Relaxed surfaces of Mg2In2Te5 (C2)

Miller indices refer to the conventional cell with roughly a = 14.0 Å, b = 6.3 Å, c = 9.9 Å, beta = 135.0°. A slab's termination, or an adsorbate's site, needn't be the most stable one. Unless it was free, the lattice is the bulk crystal's, which may come from another functional.

A (001) slab (4 In, 4 Mg and 10 Te atoms), relaxed in r2SCAN+rVV10:
18
Lattice="6.2903 0 0 3.1451 7.0486 0 0 0 27.283" pbc="T T F"
Te 4.691 5.04 6.973
Mg 5.918 3.089 8.31
Te 4.61 0.66 8.451
In 3.388 5.773 9.219
Te 1.66 3.593 10.138
In 3.294 1.321 10.839
Te 4.592 6.439 11.674
Mg 6.26 4.28 12.336
Te 4.899 1.964 12.991
Te 8.045 5.085 14.292
Mg 3.115 2.769 14.947
Te 1.447 0.61 15.609
In 6.439 5.727 16.444
Te 4.805 3.455 17.145
In 6.534 1.276 18.064
Te 7.755 6.389 18.832
Mg 2.773 3.96 18.973
Te 1.546 2.008 20.31

A (40-3) slab (8 In, 8 Mg and 20 Te atoms), relaxed in r2SCAN+rVV10:
36
Lattice="6.2903 0 0 3.1451 15.7947 0 0 0 26.3646" pbc="T T F"
Te 4.634 8.465 7.046
Te 4.642 13.101 7.164
In 3.592 10.798 8
Te 1.668 1.59 8.282
Mg 3.449 15.008 8.613
Te 1.675 6 8.804
In 6.358 8.234 9.163
Mg 6.536 3.72 9.279
Te 7.655 10.688 9.707
Te 7.624 14.652 10.355
In 3.12 1.304 10.674
Te 4.678 3.531 11.224
Mg 3.012 5.752 11.217
Te 4.656 8.027 11.526
Mg 2.937 10.274 11.989
Te 4.736 12.391 11.992
In 3.126 14.578 12.532
Te 1.37 1.177 12.905
Te 1.373 5.307 13.463
In 6.272 7.702 13.832
Te 7.881 9.888 14.374
Mg 6.083 12.01 14.378
Te 7.804 14.254 14.842
Mg 3.013 0.734 15.147
Te 4.678 2.951 15.144
In 3.118 5.178 15.697
Te 4.482 7.623 16.011
Te 4.509 11.595 16.66
Mg 6.537 2.765 17.089
In 3.216 14.053 17.204
Te 1.684 0.485 17.563
Mg 6.603 7.283 17.748
Te 1.659 4.898 18.088
In 6.74 11.488 18.36
Te 7.817 9.192 19.177
Te 7.766 13.828 19.312

A (20-1) slab (4 In, 4 Mg and 10 Te atoms), relaxed in r2SCAN+rVV10:
18
Lattice="6.2903 0 0 3.1451 7.0915 0 0 0 27.2133" pbc="T T F"
Te 4.59 5.162 7.044
Te 4.843 0.663 8.4
In 3.625 3.105 8.405
Mg 6.078 5.86 9.229
Te 7.732 3.617 10.137
Mg 6.191 1.285 10.766
Te 4.846 6.491 11.657
In 3.191 4.373 12.303
Te 4.525 1.983 12.931
Te 7.67 5.205 14.283
In 6.336 2.815 14.91
Te 1.7 0.697 15.556
Mg 3.046 5.903 16.447
Te 4.587 3.571 17.076
Mg 2.933 1.327 17.984
In 6.77 4.083 18.808
Te 7.988 6.525 18.813
Te 1.444 2.026 20.169

A (30-2) slab (10 In, 10 Mg and 25 Te atoms), relaxed in r2SCAN+rVV10:
45
Lattice="6.2903 0 0 0 22.3659 0 0 0 23.6267" pbc="T T F"
Te 4.668 8.922 6.72
Te 4.683 0.076 7.046
Te 4.724 17.773 7.119
Te 4.808 13.321 7.195
Te 4.675 4.365 7.252
Mg 3.425 10.999 7.814
In 3.569 20.182 7.803
In 3.596 6.77 7.9
Mg 3.38 15.521 7.943
Te 1.694 2.196 9.252
Mg 6.019 0.268 9.443
In 0.067 4.42 9.423
Mg 6.149 17.785 9.536
Te 1.4 6.919 9.63
Te 1.315 10.86 9.598
In 6.245 13.315 9.617
Te 1.386 20.161 9.574
Te 1.507 15.608 9.865
Mg 2.981 2.189 11.688
Te 4.775 8.861 11.682
Te 4.719 4.453 11.813
In 3.111 11.052 11.762
Te 4.477 13.512 11.827
Te 4.477 17.76 11.8
Te 4.775 0.044 11.945
Mg 2.981 6.717 11.939
In 3.111 20.22 11.865
Te 1.507 15.663 13.761
Te 1.4 1.986 13.996
In 6.245 17.957 14.01
Te 1.315 20.412 14.028
Te 1.386 11.11 14.053
Mg 6.149 13.487 14.091
In 0.067 4.486 14.204
Mg 6.019 8.638 14.183
Te 1.694 6.71 14.374
In 3.596 2.136 15.726
Mg 3.38 15.751 15.683
In 3.569 11.09 15.824
Mg 3.425 20.272 15.813
Te 4.675 4.54 16.375
Te 4.808 17.95 16.432
Te 4.724 13.499 16.508
Te 4.683 8.83 16.58
Te 4.668 22.35 16.907

A (11-1) slab (6 In, 6 Mg and 15 Te atoms), relaxed in r2SCAN+rVV10 with the first 11 atoms held:
27
Lattice="7.7185 0 0 -1.3259 7.6435 0 0 0 29.3796" pbc="T T F"
Te 1.055 6.877 11.551
Te -0.032 2.376 12.499
In 5.15 3.485 13.001
Te 5.268 6.235 13.496
Mg 2.604 7.031 13.83
Te 3.946 1.93 14.931
Mg 1.296 2.697 14.944
Te 1.279 5.425 15.781
In 6.308 6.378 16.106
Te -0.182 1.378 16.88
Te 5.123 4.52 17.829
Te 2.529 0.357 6.924
In 0.34 1.279 8.124
Te 0.215 4.075 8.128
Mg 5.484 4.856 9.06
Mg 3.65 0.445 9.407
Te 5.006 7.448 9.624
Te 3.818 3.157 10.416
In 1.2 4.244 10.849
In 2.588 5.575 18.405
Te 3.948 0.703 18.67
Mg 1.32 1.47 19.287
Te 1.249 4.086 20.252
Mg 6.322 5.001 20.36
In 5.55 1.341 20.891
Te -1.177 7.609 21.312
Te 4.934 3.542 22.22

A (22-3) slab (10 In, 10 Mg and 25 Te atoms), relaxed in r2SCAN+rVV10 with the first 9 atoms held:
45
Lattice="7.7185 0 0 2.5036 18.2272 0 0 0 23.6763" pbc="T T F"
Te 5.268 6.46 11.64
Mg 2.604 7.319 11.726
Te 7.687 2.478 11.815
Mg 7.688 10.81 11.824
Te 7.672 13.663 11.827
Te 4.885 17.423 11.827
In 4.982 14.669 11.86
In 5.15 3.686 11.97
Te 2.62 10.072 12.037
Te 5.07 6.429 6.505
Te 5.05 17.253 7.104
Te 7.793 2.884 7.232
Te 7.563 13.81 7.209
Te 2.686 10.11 7.289
Mg 5.331 4.133 7.711
Mg 2.959 7.332 7.766
In 0.325 0.195 7.985
In 7.979 11.307 7.952
Te 3.972 13.787 9.408
Mg 8.992 14.621 9.387
Mg 6.236 18.002 9.43
Te 3.839 2.704 9.606
Te 1.043 6.542 9.574
Te 6.385 9.718 9.576
In 1.2 3.791 9.661
In 3.857 11.013 9.711
Te 8.885 17.354 9.855
Te 9.015 17.343 13.775
Mg 3.857 0.051 14.04
Mg 1.258 3.52 14.128
Te 1.314 6.404 14.08
In 6.33 7.34 14.115
Te 6.162 10.124 14.05
Te 3.818 13.323 14.069
In 9.033 14.594 14.165
Te 3.931 2.806 14.279
In 0.363 0.314 15.721
Mg 5.408 14.789 15.745
Mg 8.037 10.989 15.812
In 2.993 7.741 15.957
Te 7.633 2.833 16.417
Te 5.221 6.26 16.386
Te 7.817 13.699 16.505
Te 5.245 17.384 16.508
Te 2.429 10.037 17.159
